Relaxed structures from a DFT study of interstitial H in amorphous In-Ga-Zn oxide (In:Ga:Zn = 4:1:1)

They can include metastable forms and reference structures, such as a clean host or a free molecule. Learned potentials proposed many of the starting structures, and made any amorphous part.

A periodic cell (Ga12HIn48O102Zn12, charge +1), relaxed in r2SCAN:
175
Lattice="13.1555 0 0 0 13.1555 0 0 0 13.1555" pbc="T T T"
O 1.114 0.691 0.256
O 5.119 3.375 0.3
In 3.454 7.415 0.283
In 8.818 3.7 0.51
In 7.087 6.887 0.464
O 9.594 11.082 0.598
O 2.463 5.572 0.749
Ga 11.372 1.437 0.853
O 2.484 11.573 0.893
In 6.005 1.59 0.951
O 9.558 1.677 1.003
In 3.036 0.502 1.08
O 12.141 5.177 1.127
In 10.509 6.594 1.149
O 0.832 8.17 1.177
O 11.619 12.831 1.242
In 0.408 11.973 1.319
O 5.414 10.975 1.432
O 7.431 0.133 1.586
In 3.869 4.267 1.618
O 8.848 7.904 1.601
O 7.399 3.022 1.924
In 0.696 6.182 1.904
In 3.638 10.084 2.029
O 6.42 5.881 2.132
O 2.79 2.446 2.197
O 12.054 2.452 2.241
O 9.738 4.688 2.155
O 3.79 8.005 2.297
O 4.756 0.524 2.464
In 10.417 11.426 2.489
O 12.35 10.681 2.637
Ga 11.642 4.226 2.673
In 8.597 1.468 2.92
O 11.824 7.217 2.902
In 6.333 12.027 2.922
O 1.27 0.091 2.956
In 0.031 8.859 3.132
In 0.829 2.244 3.158
O 0.588 4.406 3.217
In 7.776 4.806 3.269
O 8.464 10.888 3.297
O 1.983 10.114 3.42
O 3.932 5.086 3.53
In 5.164 6.989 3.454
In 8.385 8.69 3.483
O 6.325 8.762 3.529
O 10.103 0.021 3.804
O 1.503 7.033 3.85
In 3.784 1.664 3.965
O 7.325 0.326 4.292
O 8.706 6.511 4.31
O 5.141 11.107 4.399
O 5.392 2.806 4.515
O 8.399 3.054 4.465
O 11.211 4.636 4.486
In 2.087 5.114 4.614
In 1.593 11.925 4.588
In 10.799 6.854 4.668
O 10.137 8.886 4.71
O 6.292 5.631 4.812
Zn 8.657 12.134 4.801
O 12.847 1.993 4.964
O 2.245 2.836 5.018
In 2.452 8.679 4.979
In 11.69 0.337 5.093
O 3.006 0.273 5.324
Ga 5.881 9.55 5.284
Ga 5.086 4.371 5.429
O 4.545 8.152 5.434
O 0.136 8.814 5.404
O 12.883 11.872 5.507
Zn 9.52 4.128 5.562
In 6.95 1.931 5.677
O 7.479 8.584 5.82
Ga 7.409 6.697 5.899
O 2.69 10.643 5.977
In 12.47 3.778 6.06
O 3.72 5.33 6.214
In 4.427 12.108 6.191
O 0.917 5.135 6.433
O 8.844 11.403 6.511
Ga 1.908 1.849 6.609
In 9.306 9.294 6.577
Zn 12.675 10.236 6.606
O 8.414 5.364 6.723
O 11.416 6.546 6.669
In 0.289 7.186 6.805
O 2.363 7.649 6.806
O 5.648 0.592 6.871
O 5.89 10.734 6.93
O 5.984 3.576 6.979
O 11.079 0.436 7.098
O 10.637 3.661 7.084
Ga 4.216 7.086 7.054
O 8.238 1.268 7.158
O 6.122 6.764 7.412
O 1.464 0.323 7.597
O 0.318 2.646 7.575
In 7.408 12.534 7.648
O 11.009 9.925 7.674
Zn 10.475 11.798 7.718
Zn 9.895 2.008 7.785
O 3.136 2.715 7.784
Ga 2.424 10.532 7.806
Zn 12.8 0.332 8.023
In 2.572 4.76 7.971
In 10.044 5.67 8.07
O 9.007 7.904 8.174
O 0.678 10.447 8.197
In 5.094 2.064 8.285
O 3.587 11.953 8.255
In 6.955 4.801 8.411
O 3.5 9.278 8.692
O 3.723 6.369 8.785
O 0.406 7.24 8.868
Zn 7.137 7.82 8.902
In 5.091 10.633 9.098
O 9.073 11.966 9.165
Ga 0.334 3.142 9.347
O 8.812 4.456 9.261
In 2.5 0.298 9.447
O 6.502 12.221 9.466
O 11.915 12.467 9.455
O 1.313 4.689 9.638
In 10.423 8.698 9.559
O 9.759 1.643 9.711
In 2.208 7.942 9.667
O 6.742 9.51 9.662
O 6.274 3.082 9.771
O 11.933 3.943 9.893
O 4.333 1.108 10.005
O 10.541 6.548 9.969
O 6.815 6.202 10.056
Ga 10.27 13.071 10.08
In 12.53 5.981 10.185
In 0.059 10.848 10.204
O 1.023 1.734 10.316
Ga 7.884 10.886 10.287
Zn 7.978 2.382 10.526
O 12.068 9.203 10.585
O 1.639 12.13 10.732
In 4.875 6.058 10.764
O 9.271 9.793 10.904
Zn 10.797 2.844 10.966
O 3.778 4.266 10.966
Zn 8.867 5.414 10.957
O 1.5 9.341 11.112
O 4.585 11.206 11.181
Zn 5.65 12.956 11.19
O 3.039 6.974 11.346
In 4.852 2.597 11.479
O 9.134 3.458 11.697
In 1.989 5.136 11.727
O 10.154 12.902 11.85
O 0.319 6.481 11.901
O 7.242 11.584 11.935
O 7.024 1.305 12.003
In 2.668 10.836 12.005
Ga 0.543 1.759 12.093
O 11.884 1.943 12.318
In 13.002 8.575 12.444
O 0.959 3.53 12.623
O 4.476 0.799 12.732
O 7.18 8.736 12.731
In 5.779 10.209 12.684
O 12.945 10.833 12.705
Zn 11.231 11.595 12.71
O 5.229 6.463 12.799
O 8.748 5.808 12.875
In 9.208 9.195 12.931
O 11.005 8.121 13.011
In 8.436 12.97 12.959
H 0.204 3.919 13.109
O 3.818 9.398 13.079

A periodic cell (Ga12HIn48O102Zn12, charge +1), relaxed in HSE06:
175
Lattice="13.1555 0 0 0 13.1555 0 0 0 13.1555" pbc="T T T"
O 1.148 0.673 0.242
In 3.574 7.377 0.249
O 5.048 3.35 0.316
In 7.132 6.891 0.443
In 8.851 3.708 0.516
O 9.597 11.096 0.603
O 2.474 5.601 0.729
Ga 11.382 1.456 0.878
In 6.016 1.609 0.929
O 2.472 11.562 0.883
O 9.578 1.702 1.046
In 3.058 0.486 1.054
O 12.166 5.228 1.154
In 10.532 6.624 1.171
O 0.752 8.19 1.194
O 11.624 12.847 1.249
In 0.404 11.986 1.317
O 5.38 10.96 1.456
O 7.426 0.138 1.575
In 3.757 4.201 1.612
O 8.88 7.918 1.605
O 7.407 3.034 1.895
In 0.729 6.211 1.905
In 3.6 10.046 1.991
O 9.757 4.703 2.145
O 6.482 5.925 2.121
O 2.756 2.393 2.218
O 12.087 2.485 2.237
O 3.83 7.983 2.246
O 4.763 0.546 2.428
In 10.425 11.444 2.49
Ga 11.661 4.249 2.671
O 12.352 10.698 2.66
In 8.586 1.473 2.915
O 11.793 7.245 2.939
In 6.295 12.058 2.909
O 1.177 0.078 2.982
In 0.012 8.861 3.131
In 0.817 2.237 3.213
O 0.636 4.417 3.203
In 7.786 4.809 3.249
O 8.514 10.874 3.295
In 5.178 6.965 3.427
O 2 10.104 3.425
O 3.916 5.085 3.469
O 6.349 8.718 3.549
In 8.392 8.69 3.473
O 10.117 0.02 3.826
O 1.512 7.067 3.829
In 3.785 1.637 3.969
O 7.327 0.333 4.265
O 8.697 6.489 4.315
O 8.382 3.055 4.448
O 5.239 11.106 4.436
O 11.211 4.65 4.474
O 5.368 2.773 4.565
In 2.113 5.141 4.579
In 1.602 11.917 4.575
In 10.773 6.844 4.684
O 6.283 5.597 4.792
O 10.098 8.855 4.75
Zn 8.646 12.128 4.793
O 12.785 2.049 4.985
O 2.235 2.782 5.019
In 2.454 8.693 4.989
In 11.687 0.367 5.114
O 3.093 0.147 5.2
Ga 5.881 9.518 5.29
O 4.531 8.132 5.399
O 0.125 8.815 5.413
Ga 5.115 4.341 5.476
Zn 9.512 4.111 5.559
O 12.928 11.942 5.603
In 6.962 1.906 5.677
Ga 7.393 6.671 5.88
O 7.451 8.554 5.854
O 2.651 10.633 6.001
In 12.456 3.848 6.059
O 3.72 5.303 6.189
In 4.443 12.082 6.198
O 0.932 5.197 6.353
O 8.751 11.375 6.514
In 9.256 9.279 6.591
Zn 12.615 10.208 6.574
Ga 1.86 1.988 6.682
O 8.418 5.366 6.728
O 11.434 6.496 6.663
In 0.297 7.187 6.784
O 2.371 7.645 6.782
O 5.665 0.588 6.894
O 6.033 3.557 6.994
Ga 4.209 7.043 7.007
O 5.818 10.675 6.97
O 11.129 0.334 7.119
O 8.288 1.219 7.104
O 10.635 3.634 7.072
O 6.098 6.73 7.379
O 1.484 0.451 7.615
O 0.436 2.902 7.57
O 10.973 9.921 7.651
Zn 10.366 11.774 7.709
In 7.389 12.551 7.676
Zn 9.965 1.931 7.769
O 3.187 2.798 7.775
Ga 2.364 10.622 7.826
Zn 12.921 12.844 7.853
In 2.513 4.796 7.952
In 10.043 5.658 8.061
O 9.001 7.912 8.193
O 0.589 10.786 8.169
In 5.091 2.073 8.288
O 3.574 11.997 8.252
In 6.976 4.791 8.417
O 3.692 6.383 8.758
O 0.426 7.251 8.839
O 3.357 9.373 8.768
Zn 7.112 7.821 8.875
In 5.05 10.63 9.096
O 9.04 11.97 9.187
O 8.822 4.474 9.271
Ga 0.349 3.143 9.374
In 2.482 0.325 9.465
O 6.476 12.204 9.467
O 11.899 12.394 9.521
In 10.412 8.693 9.568
O 9.769 1.629 9.704
O 1.314 4.718 9.663
In 2.198 7.932 9.699
O 6.697 9.503 9.661
O 6.275 3.071 9.778
O 11.956 3.941 9.923
O 10.573 6.541 9.936
O 4.315 1.132 9.999
O 6.777 6.2 10.003
Ga 10.277 13.058 10.08
In 12.552 5.986 10.158
In 0.033 10.854 10.297
Ga 7.85 10.863 10.289
O 1.07 1.777 10.359
Zn 7.99 2.386 10.544
O 12.085 9.16 10.551
In 4.869 6.036 10.719
O 1.664 12.109 10.719
O 9.248 9.774 10.902
Zn 10.816 2.812 10.966
O 3.777 4.273 10.992
Zn 8.95 5.402 10.967
O 1.478 9.335 11.142
O 4.588 11.191 11.195
Zn 5.631 12.953 11.184
O 3.067 6.969 11.34
In 4.837 2.602 11.476
O 9.162 3.45 11.713
In 1.987 5.15 11.725
O 0.33 6.498 11.867
O 7.23 11.577 11.936
O 10.122 12.939 11.854
O 7.031 1.308 12.018
In 2.679 10.819 11.991
Ga 0.565 1.785 12.124
O 11.909 1.951 12.347
In 12.983 8.565 12.444
O 4.487 0.798 12.716
O 0.994 3.546 12.669
O 5.31 6.466 12.725
In 5.776 10.218 12.708
O 12.912 10.851 12.688
Zn 11.214 11.653 12.726
O 7.19 8.77 12.788
O 8.78 5.809 12.871
In 9.215 9.217 12.941
O 10.992 8.125 12.998
In 8.413 12.96 12.951
O 3.82 9.381 13.064
H 0.242 3.931 13.153

A periodic cell (Ga12HIn48O102Zn12, charge +1), relaxed in r2SCAN:
175
Lattice="13.1555 0 0 0 13.1555 0 0 0 13.1555" pbc="T T T"
O 1.121 0.613 0.213
O 4.885 3.411 0.201
In 3.446 7.345 0.223
In 7.104 6.889 0.41
In 8.88 3.733 0.468
O 9.573 11.142 0.523
Ga 11.452 1.509 0.764
In 6.005 1.672 0.777
O 2.321 5.566 0.852
O 2.499 11.491 0.866
O 9.633 1.742 0.99
O 1.053 8.108 0.959
In 3.027 0.424 1.094
In 10.514 6.639 1.157
O 11.652 12.893 1.183
O 12.189 5.362 1.278
In 0.414 11.945 1.29
O 5.465 10.989 1.365
O 7.452 0.188 1.541
O 8.871 7.95 1.585
H 1.187 8.849 1.572
In 3.681 4.185 1.661
O 7.37 3.068 1.793
In 3.75 10.048 2.03
O 9.746 4.731 2.125
O 6.417 5.918 2.075
O 2.724 2.359 2.227
O 12.079 2.469 2.217
In 0.662 6.337 2.224
O 3.724 7.941 2.235
O 4.782 0.559 2.385
In 10.309 11.622 2.399
O 12.162 10.669 2.475
Ga 11.686 4.223 2.666
O 1.231 0.021 2.937
In 8.571 1.523 2.859
In 6.317 12.103 2.86
O 11.881 7.35 3.045
In 0.801 2.191 3.176
In 7.754 4.832 3.209
O 0.561 4.357 3.322
O 2.044 10.108 3.34
O 8.475 10.91 3.311
In 5.112 6.953 3.409
O 6.266 8.749 3.424
In 8.339 8.722 3.453
O 3.911 5.016 3.571
O 10.084 0.077 3.816
In 3.812 1.616 3.95
In 12.239 9.266 3.897
O 1.568 6.902 4.036
O 7.299 0.364 4.236
O 8.678 6.559 4.246
O 5.156 11.105 4.31
O 8.342 3.095 4.377
O 5.381 2.805 4.474
O 11.156 4.573 4.463
In 1.648 11.862 4.551
In 10.724 6.693 4.676
O 10.245 8.912 4.692
In 2.105 4.983 4.76
O 6.281 5.626 4.763
Zn 8.612 12.201 4.819
In 2.391 8.662 4.888
O 12.849 1.89 4.965
O 2.259 2.75 5.036
In 11.717 0.219 5.107
O 3.081 0.172 5.241
Ga 5.824 9.5 5.195
O 4.503 8.08 5.301
O 12.788 11.592 5.258
Ga 5.071 4.373 5.406
In 6.92 1.95 5.645
Zn 9.475 4.01 5.575
O 7.545 8.602 5.643
O 0.152 8.832 5.599
Ga 7.37 6.702 5.868
O 2.687 10.589 5.947
In 12.463 3.703 6.01
In 4.499 12.062 6.151
O 0.82 5.052 6.429
O 3.718 5.25 6.353
In 9.277 9.355 6.55
O 8.818 11.449 6.533
Ga 1.884 1.815 6.614
O 11.421 6.621 6.646
O 8.407 5.361 6.668
In 0.379 7.064 6.804
O 2.396 7.73 6.809
Zn 12.743 10.293 6.803
O 5.74 0.55 6.878
O 8.437 1.288 6.902
O 5.948 3.574 6.929
O 5.755 10.514 6.851
O 10.654 3.67 7.043
Ga 4.196 7.091 6.997
O 11.163 0.399 7.105
O 6.105 6.87 7.318
O 1.435 0.221 7.467
O 0.284 2.55 7.57
O 10.987 9.956 7.67
Zn 10.506 11.829 7.739
In 7.56 12.751 7.731
Zn 9.97 2.034 7.794
O 3.153 2.526 7.827
Ga 2.501 10.448 7.774
In 10.047 5.789 8
O 9.006 7.934 8.1
Zn 12.832 0.5 8.164
O 3.645 11.921 8.19
O 0.775 10.491 8.267
In 5.153 2.004 8.362
In 3.083 4.569 8.393
In 7.113 4.593 8.396
O 3.816 6.514 8.824
Zn 7.119 7.773 8.832
O 3.515 9.292 8.804
O 0.47 7.229 8.862
In 5.162 10.6 9.033
O 9.008 4.52 9.228
O 9.124 12.058 9.199
In 2.507 0.21 9.312
O 6.85 2.666 9.277
Ga 0.413 3.174 9.295
O 6.534 12.218 9.415
In 10.424 8.754 9.51
O 11.976 12.435 9.472
O 6.829 9.497 9.61
O 9.943 1.664 9.692
O 1.46 4.628 9.726
In 2.271 7.869 9.705
O 12.025 3.999 9.845
O 6.891 6.108 9.944
O 10.546 6.651 9.938
O 4.273 1.08 10.053
O 0.877 1.583 10.144
O 4.371 4.043 10.101
In 12.506 6.025 10.085
Ga 10.381 13.1 10.115
In 0.126 10.867 10.245
Ga 7.918 10.901 10.251
O 12.127 9.197 10.49
Zn 8.067 2.259 10.629
In 4.942 5.988 10.702
O 1.73 12.111 10.736
Zn 10.904 2.906 10.943
Zn 8.912 5.449 10.909
O 9.356 9.876 10.888
O 4.656 11.207 11.136
Zn 5.644 13.02 11.149
O 1.557 9.259 11.16
O 2.952 6.659 11.376
In 4.017 2.581 11.584
O 9.206 3.456 11.662
O 0.106 6.448 11.92
O 7.291 11.567 11.893
O 10.258 13.058 11.895
O 7.09 1.222 12.024
Ga 0.735 1.737 12.012
In 1.653 5.097 11.968
In 2.764 10.791 11.974
O 2.042 3.087 12.229
O 12.123 2.207 12.342
In 12.963 8.584 12.346
In 5.831 10.201 12.626
O 4.424 0.774 12.716
O 5.26 6.474 12.686
O 7.231 8.718 12.656
O 12.938 10.817 12.663
Zn 11.249 11.634 12.688
O 8.794 5.843 12.829
In 9.228 9.227 12.902
In 8.459 12.967 12.92
O 11.033 8.188 13.05
O 3.904 9.329 13.031

A periodic cell (Ga12HIn48O102Zn12, charge +1), relaxed in HSE06:
175
Lattice="13.1555 0 0 0 13.1555 0 0 0 13.1555" pbc="T T T"
O 1.145 0.612 0.199
O 4.847 3.4 0.229
In 3.505 7.32 0.2
In 7.126 6.895 0.416
In 8.892 3.736 0.476
O 9.58 11.137 0.532
Ga 11.451 1.511 0.78
In 6.006 1.686 0.768
O 2.33 5.577 0.827
O 2.494 11.492 0.846
O 9.642 1.76 1.022
O 1.004 8.114 0.969
In 3.034 0.419 1.084
In 10.523 6.647 1.165
O 11.656 12.894 1.188
O 12.194 5.383 1.286
In 0.416 11.959 1.281
O 5.438 10.974 1.387
O 7.444 0.187 1.538
O 8.899 7.95 1.599
H 1.141 8.854 1.573
In 3.615 4.156 1.664
O 7.376 3.068 1.778
In 3.718 10.016 1.981
O 9.75 4.741 2.113
O 6.448 5.937 2.077
O 2.704 2.333 2.248
O 12.105 2.487 2.201
In 0.675 6.342 2.212
O 3.769 7.921 2.185
O 4.778 0.579 2.367
In 10.326 11.618 2.404
O 12.173 10.675 2.511
Ga 11.705 4.232 2.661
O 1.206 0.012 2.937
In 8.565 1.523 2.856
In 6.277 12.136 2.85
O 11.868 7.338 3.058
In 0.792 2.181 3.197
In 7.761 4.834 3.199
O 0.591 4.356 3.294
O 2.094 10.104 3.342
O 8.53 10.883 3.311
In 5.113 6.936 3.4
O 6.281 8.709 3.443
O 3.901 5 3.548
In 8.341 8.716 3.452
O 10.095 0.067 3.82
In 12.212 9.238 3.889
In 3.8 1.603 3.958
O 1.597 6.907 4
O 7.311 0.373 4.221
O 8.678 6.537 4.258
O 8.326 3.098 4.37
O 11.156 4.579 4.447
O 5.276 11.121 4.364
O 5.351 2.777 4.526
In 1.661 11.851 4.535
In 2.109 4.987 4.739
In 10.715 6.682 4.678
O 10.242 8.889 4.704
O 6.273 5.607 4.756
Zn 8.604 12.182 4.798
In 2.389 8.658 4.887
O 12.797 1.919 4.953
O 2.243 2.721 5.049
In 11.723 0.222 5.104
O 3.14 0.091 5.168
Ga 5.833 9.476 5.204
O 4.487 8.068 5.271
O 12.821 11.632 5.276
Ga 5.083 4.36 5.436
In 6.922 1.931 5.642
Zn 9.461 4.023 5.567
O 7.558 8.598 5.645
O 0.141 8.822 5.581
Ga 7.357 6.697 5.856
O 2.674 10.575 5.949
In 12.44 3.716 6.006
In 4.515 12.034 6.161
O 0.785 5.075 6.355
O 3.717 5.237 6.353
In 9.277 9.362 6.542
O 8.786 11.449 6.535
O 11.416 6.612 6.64
Ga 1.869 1.903 6.676
O 8.395 5.372 6.681
In 0.376 7.064 6.8
O 2.391 7.716 6.789
Zn 12.743 10.294 6.783
O 5.749 0.535 6.892
O 8.418 1.291 6.924
O 5.976 3.566 6.946
O 5.695 10.449 6.883
O 10.642 3.666 7.027
Ga 4.187 7.081 6.971
O 11.176 0.389 7.101
O 6.085 6.903 7.283
O 1.466 0.288 7.49
O 0.284 2.603 7.581
O 10.978 9.969 7.657
Zn 10.478 11.835 7.737
In 7.563 12.756 7.75
Zn 9.977 2.026 7.791
O 3.192 2.579 7.828
Ga 2.492 10.455 7.772
In 10.028 5.829 7.991
O 9.008 7.961 8.098
Zn 12.842 0.472 8.161
O 3.641 11.919 8.192
O 0.764 10.533 8.252
In 5.168 1.992 8.359
In 3.125 4.585 8.43
In 7.147 4.561 8.406
O 3.825 6.527 8.819
Zn 7.105 7.781 8.797
O 3.471 9.309 8.836
O 0.484 7.218 8.854
In 5.144 10.584 9.039
O 9.036 4.538 9.226
O 9.117 12.052 9.212
In 2.517 0.198 9.328
O 6.836 2.668 9.305
Ga 0.431 3.184 9.318
O 6.529 12.195 9.41
In 10.421 8.773 9.508
O 11.973 12.443 9.49
O 6.797 9.482 9.63
O 9.945 1.659 9.695
O 1.484 4.635 9.719
In 2.268 7.864 9.716
O 12.059 4.009 9.894
O 6.887 6.097 9.897
O 10.567 6.676 9.904
O 4.262 1.1 10.048
O 4.372 4.061 10.144
In 12.505 6.037 10.078
Ga 10.374 13.097 10.122
O 0.898 1.595 10.158
In 0.126 10.865 10.23
Ga 7.895 10.882 10.255
O 12.109 9.226 10.495
Zn 8.067 2.247 10.649
In 4.965 5.997 10.685
O 1.731 12.09 10.721
Zn 10.903 2.906 10.948
Zn 8.916 5.445 10.913
O 9.324 9.845 10.887
O 4.648 11.202 11.149
Zn 5.63 13.016 11.148
O 1.539 9.256 11.16
O 2.979 6.664 11.368
In 4.005 2.591 11.595
O 9.203 3.457 11.676
In 1.665 5.12 11.948
O 0.125 6.466 11.891
O 7.277 11.553 11.896
O 10.222 13.048 11.897
O 7.09 1.204 12.038
Ga 0.735 1.754 12.023
In 2.753 10.777 11.962
O 2.034 3.114 12.226
O 12.118 2.184 12.349
In 12.95 8.595 12.343
O 5.308 6.487 12.649
In 5.82 10.208 12.643
O 4.421 0.791 12.713
O 7.231 8.747 12.728
O 12.931 10.821 12.678
Zn 11.247 11.651 12.698
O 8.791 5.843 12.827
In 9.232 9.23 12.911
In 8.439 12.936 12.926
O 11.025 8.182 13.04
O 3.896 9.318 13.01

A periodic cell (Ga12HIn48O102Zn12, charge -1), relaxed in r2SCAN:
175
Lattice="13.1555 0 0 0 13.1555 0 0 0 13.1555" pbc="T T T"
O 1.165 0.607 0.198
O 4.947 3.419 0.205
In 3.463 7.372 0.202
In 8.873 3.73 0.443
In 7.126 6.911 0.427
O 9.657 11.13 0.702
Ga 11.443 1.486 0.797
In 6.011 1.646 0.787
O 2.394 5.561 0.758
O 9.614 1.725 0.911
O 2.521 11.493 0.85
In 3.041 0.433 1.139
O 12.11 5.244 1.148
In 10.514 6.644 1.144
O 0.861 8.152 1.134
In 0.452 11.95 1.263
O 11.686 12.885 1.258
O 5.435 10.996 1.398
O 7.421 0.191 1.547
In 3.722 4.193 1.64
O 8.845 7.934 1.586
O 7.369 3.074 1.786
In 0.669 6.194 1.956
In 3.698 10.036 1.988
O 9.71 4.713 2.115
O 6.404 5.901 2.066
O 2.741 2.399 2.224
O 12.072 2.483 2.219
O 3.787 7.956 2.19
O 4.79 0.571 2.404
O 12.437 10.655 2.503
Ga 11.617 4.233 2.637
In 10.478 11.494 2.641
In 8.535 1.558 2.844
O 1.335 0.057 2.92
O 11.847 7.274 2.897
In 6.366 12.056 2.898
In 0.101 8.876 3.1
In 0.801 2.209 3.192
O 0.611 4.392 3.204
In 7.755 4.848 3.216
O 8.381 10.952 3.317
In 5.129 6.964 3.401
O 6.273 8.743 3.447
O 2.06 10.117 3.406
O 3.882 5.082 3.527
In 8.338 8.751 3.457
O 9.981 0.306 3.704
O 1.531 7.076 3.824
In 3.819 1.652 3.95
O 7.253 0.383 4.27
O 8.676 6.524 4.27
O 8.325 3.14 4.401
O 11.168 4.668 4.428
O 5.177 11.095 4.362
O 5.374 2.844 4.503
In 2.075 5.114 4.644
In 10.772 6.876 4.627
H 10.909 11.491 4.56
In 1.701 11.937 4.586
O 10.107 8.898 4.654
O 6.249 5.64 4.776
Zn 8.674 12.268 4.787
O 12.761 1.904 4.923
In 11.617 0.195 5.035
O 2.234 2.79 5.006
In 2.462 8.707 4.989
O 3.164 0.194 5.241
Ga 5.841 9.509 5.234
O 4.518 8.079 5.328
O 0.172 8.846 5.385
Zn 9.507 4.102 5.532
Ga 5.072 4.383 5.464
In 6.95 1.972 5.657
O 7.479 8.591 5.716
O 13.096 11.989 5.703
In 12.465 3.74 5.945
Ga 7.38 6.699 5.857
O 2.73 10.63 5.997
O 0.727 5.227 6.194
In 4.535 12.085 6.184
O 3.691 5.269 6.343
In 9.276 9.351 6.506
O 8.745 11.456 6.516
Ga 1.906 1.956 6.649
O 11.376 6.726 6.642
Zn 12.684 10.228 6.565
O 8.405 5.374 6.687
In 0.322 7.173 6.756
O 2.397 7.713 6.83
O 5.77 0.569 6.913
O 5.74 10.518 6.913
O 8.431 1.337 6.982
O 5.979 3.59 6.954
O 10.673 3.687 7.014
Ga 4.214 7.071 6.999
O 11.161 0.359 7.089
O 6.112 6.827 7.344
O 1.544 0.382 7.535
O 0.447 2.832 7.492
O 11.004 9.956 7.608
Zn 10.426 11.806 7.675
In 7.57 12.757 7.748
Zn 10.072 2.005 7.773
O 3.253 2.61 7.805
Ga 2.449 10.586 7.821
Zn 12.957 12.875 7.758
In 10.065 5.798 7.981
O 9.006 7.979 8.119
O 0.674 10.672 8.172
O 3.657 11.995 8.233
In 5.198 2.013 8.376
In 3.097 4.601 8.428
In 7.133 4.636 8.405
O 3.833 6.553 8.827
O 0.476 7.217 8.822
Zn 7.133 7.812 8.822
O 3.425 9.395 8.852
In 5.148 10.636 9.063
O 9.03 4.529 9.216
O 9.136 12.043 9.2
Ga 0.401 3.151 9.274
In 2.504 0.293 9.383
O 6.788 2.775 9.395
O 11.995 12.343 9.447
In 10.447 8.765 9.506
O 6.555 12.24 9.455
O 9.965 1.638 9.697
O 1.447 4.646 9.712
In 2.254 7.89 9.688
O 6.806 9.515 9.651
O 12.037 3.994 9.863
O 10.552 6.646 9.927
O 6.924 6.15 9.958
O 4.302 1.126 10.078
In 12.513 6.044 10.094
Ga 10.443 13.069 10.093
O 0.972 1.663 10.21
O 4.304 4.123 10.19
In 0.103 10.813 10.271
Ga 7.936 10.907 10.278
O 12.177 9.082 10.491
Zn 8.105 2.237 10.614
In 4.983 6.043 10.707
O 1.739 12.069 10.685
Zn 8.942 5.455 10.9
O 9.375 9.869 10.899
Zn 10.929 2.88 10.957
O 1.563 9.253 11.182
O 4.688 11.259 11.169
Zn 5.685 13.059 11.169
O 2.992 6.72 11.348
In 4.044 2.599 11.614
O 9.227 3.465 11.641
In 1.739 5.1 11.861
O 0.168 6.433 11.912
O 10.276 12.982 11.877
O 7.123 1.2 12.024
In 2.776 10.803 11.952
O 7.375 11.549 11.955
Ga 0.759 1.79 12.058
O 2.084 3.116 12.305
O 12.129 2.173 12.364
In 12.999 8.572 12.445
O 12.944 10.834 12.604
O 4.424 0.783 12.734
O 5.283 6.499 12.695
O 7.237 8.748 12.681
In 5.852 10.243 12.659
O 8.782 5.835 12.82
Zn 11.257 11.627 12.792
In 9.232 9.282 12.942
O 11.008 8.189 13.021
O 3.919 9.346 12.994
In 8.527 12.979 12.989
